Relaxed structures: P6/mmm YGa2(0001) on Fm-3m Al(111)

4 cells of YGa2(0001) on 9 of Al(111), with [2-1-10] along [10-1]; the film is strained by +1.3% and +1.3% in the plane and −1.6% along its normal. The learned potential PET-MAD placed the film on the substrate, for up to three pairs of terminations. DFT then relaxed up to 6 Å on each side of the interface, with the rest of the substrate held and the rest of the film rigid, and the same atoms of each slab alone.

The interface (54 Al, 24 Ga and 12 Y atoms), relaxed in r2SCAN+rVV10:
90
Lattice="8.4381 0 0 -4.219 7.3076 0 0 0 38.4" pbc="T T F"
Al 1.405 0.803 7.274
Al 4.217 0.803 7.274
Al 7.03 0.803 7.274
Al -0.002 3.239 7.274
Al 2.811 3.239 7.274
Al 5.624 3.239 7.274
Al -1.408 5.675 7.274
Al 1.405 5.675 7.274
Al 4.217 5.675 7.274
Al 0.002 1.62 9.593
Al 2.814 1.62 9.593
Al 5.627 1.62 9.593
Al -1.405 4.056 9.593
Al 1.408 4.056 9.593
Al 4.221 4.056 9.593
Al -2.811 6.492 9.593
Al 0.002 6.492 9.593
Al 2.814 6.492 9.593
Al 0 0 11.889
Al 2.813 0 11.889
Al 5.625 0 11.889
Al -1.406 2.436 11.889
Al 1.406 2.436 11.889
Al 4.219 2.436 11.889
Al -2.813 4.872 11.889
Al 0 4.872 11.889
Al 2.813 4.872 11.889
Al 1.406 0.812 14.186
Al 4.219 0.812 14.186
Al 7.032 0.812 14.186
Al 0 3.248 14.186
Al 2.813 3.248 14.186
Al 5.625 3.248 14.186
Al -1.406 5.684 14.186
Al 1.406 5.684 14.186
Al 4.219 5.684 14.186
Al 2.803 1.601 16.409
Al 5.689 1.603 16.389
Al 4.243 4.081 16.445
Al 0.026 6.44 16.442
Al 0.035 1.582 16.54
Al -1.374 4.048 16.546
Al -2.817 6.463 16.486
Al 2.872 6.461 16.466
Al 1.429 4.044 16.562
Al 4.252 2.391 18.488
Al 2.873 0.002 18.634
Al 1.426 7.294 18.598
Al 6.997 2.376 18.806
Al 1.507 2.396 18.872
Al 2.841 4.813 18.888
Al 5.655 4.786 18.915
Al 0.021 0.036 19.007
Al 0.041 4.926 19.033
Y 4.159 3.021 21.331
Y -0.056 2.937 21.442
Y -2.189 6.562 21.382
Y 2.102 6.56 21.381
Ga 4.165 0.506 23.328
Ga 2.065 1.716 23.343
Ga 6.263 1.715 23.303
Ga -0.051 0.504 23.385
Ga -2.164 4.153 23.387
Ga 2.059 4.153 23.36
Ga -0.055 5.385 23.354
Ga 4.169 5.374 23.366
Y -0.058 2.939 25.425
Y 4.166 2.939 25.415
Y -2.163 6.59 25.425
Y 2.052 6.595 25.421
Ga -0.056 0.503 27.397
Ga 4.163 0.503 27.397
Ga 2.054 1.72 27.382
Ga 6.273 1.72 27.382
Ga -2.166 4.157 27.397
Ga 2.053 4.157 27.397
Ga -0.056 5.374 27.382
Ga 4.163 5.374 27.382
Y -0.056 2.937 29.409
Y 4.163 2.937 29.409
Y -2.165 6.591 29.409
Y 2.054 6.591 29.409
Ga -0.06 0.5 31.18
Ga 4.159 0.5 31.18
Ga 2.051 1.717 31.176
Ga 6.269 1.717 31.176
Ga -2.169 4.154 31.18
Ga 2.05 4.154 31.18
Ga -0.059 5.371 31.176
Ga 4.16 5.371 31.176

The strained slab of P6/mmm YGa2(0001) alone (24 Ga and 12 Y atoms), relaxed in r2SCAN+rVV10:
36
Lattice="8.4381 0 0 -4.219 7.3076 0 0 0 23.04" pbc="T T F"
Y -0.061 2.919 6.765
Y 4.157 2.919 6.765
Y -2.171 6.573 6.765
Y 2.048 6.573 6.765
Ga -0.062 0.483 8.541
Ga 4.157 0.483 8.541
Ga 2.049 1.701 8.537
Ga 6.268 1.701 8.537
Ga -2.172 4.137 8.541
Ga 2.047 4.137 8.541
Ga -0.061 5.354 8.537
Ga 4.158 5.354 8.537
Y -0.061 2.919 10.608
Y 4.158 2.919 10.608
Y -2.17 6.573 10.608
Y 2.049 6.573 10.608
Ga 2.049 1.702 12.537
Ga 6.268 1.702 12.537
Ga -0.061 5.355 12.537
Ga 4.158 5.355 12.537
Ga -0.061 0.484 12.552
Ga 4.158 0.484 12.552
Ga -2.171 4.138 12.552
Ga 2.048 4.138 12.552
Y -0.061 2.918 14.565
Y 4.158 2.918 14.565
Y -2.17 6.572 14.565
Y 2.049 6.572 14.565
Ga -0.065 0.481 16.335
Ga 4.154 0.481 16.335
Ga 2.045 1.698 16.331
Ga 6.264 1.698 16.331
Ga -2.175 4.135 16.335
Ga 2.045 4.135 16.335
Ga -0.064 5.352 16.331
Ga 4.155 5.352 16.331

The interface (54 Al, 24 Ga and 12 Y atoms), relaxed in r2SCAN+rVV10:
90
Lattice="8.4381 0 0 -4.219 7.3076 0 0 0 38.4" pbc="T T F"
Al 1.405 0.803 7.308
Al 4.217 0.803 7.308
Al 7.03 0.803 7.308
Al -0.002 3.239 7.308
Al 2.811 3.239 7.308
Al 5.624 3.239 7.308
Al -1.408 5.675 7.308
Al 1.405 5.675 7.308
Al 4.217 5.675 7.308
Al 0.002 1.62 9.626
Al 2.814 1.62 9.626
Al 5.627 1.62 9.626
Al -1.405 4.056 9.626
Al 1.408 4.056 9.626
Al 4.221 4.056 9.626
Al -2.811 6.492 9.626
Al 0.002 6.492 9.626
Al 2.814 6.492 9.626
Al 0 0 11.923
Al 2.813 0 11.923
Al 5.625 0 11.923
Al -1.406 2.436 11.923
Al 1.406 2.436 11.923
Al 4.219 2.436 11.923
Al -2.813 4.872 11.923
Al 0 4.872 11.923
Al 2.813 4.872 11.923
Al 1.406 0.812 14.219
Al 4.219 0.812 14.219
Al 7.032 0.812 14.219
Al 0 3.248 14.219
Al 2.813 3.248 14.219
Al 5.625 3.248 14.219
Al -1.406 5.684 14.219
Al 1.406 5.684 14.219
Al 4.219 5.684 14.219
Al 0.034 1.633 16.487
Al 2.856 1.604 16.498
Al 5.675 1.604 16.497
Al -1.353 4.044 16.502
Al 4.264 4.044 16.504
Al 1.429 4.054 16.504
Al -2.749 6.466 16.493
Al 0.047 6.468 16.505
Al 2.829 6.473 16.493
Al -4.164 7.29 18.659
Al -1.357 2.41 18.793
Al 1.463 2.404 18.79
Al 4.274 2.413 18.762
Al -2.768 4.853 18.812
Al 2.882 4.864 18.807
Al -1.351 7.305 18.807
Al 1.464 7.304 18.8
Al 0.055 4.85 18.856
Ga 6.377 1.27 21.25
Ga 0.05 2.533 21.195
Ga 2.122 6.12 21.216
Ga 2.161 1.269 21.253
Ga 4.267 4.927 21.253
Ga -2.036 6.127 21.253
Ga 4.268 2.492 21.427
Ga 0.048 4.924 21.619
Y 0.048 0.056 23.173
Y 4.268 0.087 23.222
Y -2.091 3.692 23.223
Y 2.187 3.692 23.23
Ga 2.149 1.27 25.227
Ga 6.38 1.272 25.218
Ga 0.049 4.928 25.21
Ga 4.266 4.938 25.228
Ga 0.049 2.486 25.277
Ga 4.268 2.492 25.291
Ga -2.063 6.147 25.27
Ga 2.163 6.148 25.274
Y 0.05 0.055 27.242
Y 4.269 0.055 27.242
Y -2.06 3.709 27.242
Y 2.159 3.709 27.242
Ga 2.157 1.274 29.277
Ga 6.376 1.274 29.277
Ga 0.048 2.491 29.27
Ga 4.267 2.491 29.27
Ga 0.047 4.928 29.277
Ga 4.266 4.928 29.277
Ga -2.062 6.145 29.27
Ga 2.157 6.145 29.27
Y 0.042 0.055 31.123
Y 4.261 0.055 31.123
Y -2.068 3.709 31.123
Y 2.151 3.709 31.123

The strained slab of P6/mmm YGa2(0001) alone (24 Ga and 12 Y atoms), relaxed in r2SCAN+rVV10:
36
Lattice="8.4381 0 0 -4.219 7.3076 0 0 0 23.04" pbc="T T F"
Ga 2.168 1.281 6.764
Ga 6.386 1.281 6.763
Ga 0.06 2.498 6.763
Ga 4.279 2.498 6.764
Ga 0.058 4.935 6.766
Ga 4.277 4.935 6.769
Ga -2.049 6.152 6.767
Ga 2.17 6.152 6.767
Y 0.059 0.064 8.465
Y 4.278 0.064 8.466
Y -2.05 3.715 8.465
Y 2.168 3.715 8.465
Ga 2.166 1.282 10.527
Ga 6.385 1.283 10.528
Ga 0.063 2.496 10.526
Ga 4.282 2.497 10.528
Ga 0.056 4.936 10.527
Ga 4.275 4.937 10.524
Ga -2.047 6.15 10.526
Ga 2.172 6.15 10.526
Y 0.059 0.063 12.458
Y 4.278 0.063 12.458
Y -2.05 3.717 12.458
Y 2.169 3.717 12.458
Ga 2.166 1.282 14.493
Ga 6.385 1.282 14.493
Ga 0.057 2.499 14.486
Ga 4.276 2.499 14.486
Ga 0.057 4.936 14.493
Ga 4.276 4.936 14.493
Ga -2.052 6.152 14.486
Ga 2.167 6.152 14.486
Y 0.051 0.062 16.339
Y 4.27 0.062 16.339
Y -2.058 3.716 16.339
Y 2.161 3.716 16.339
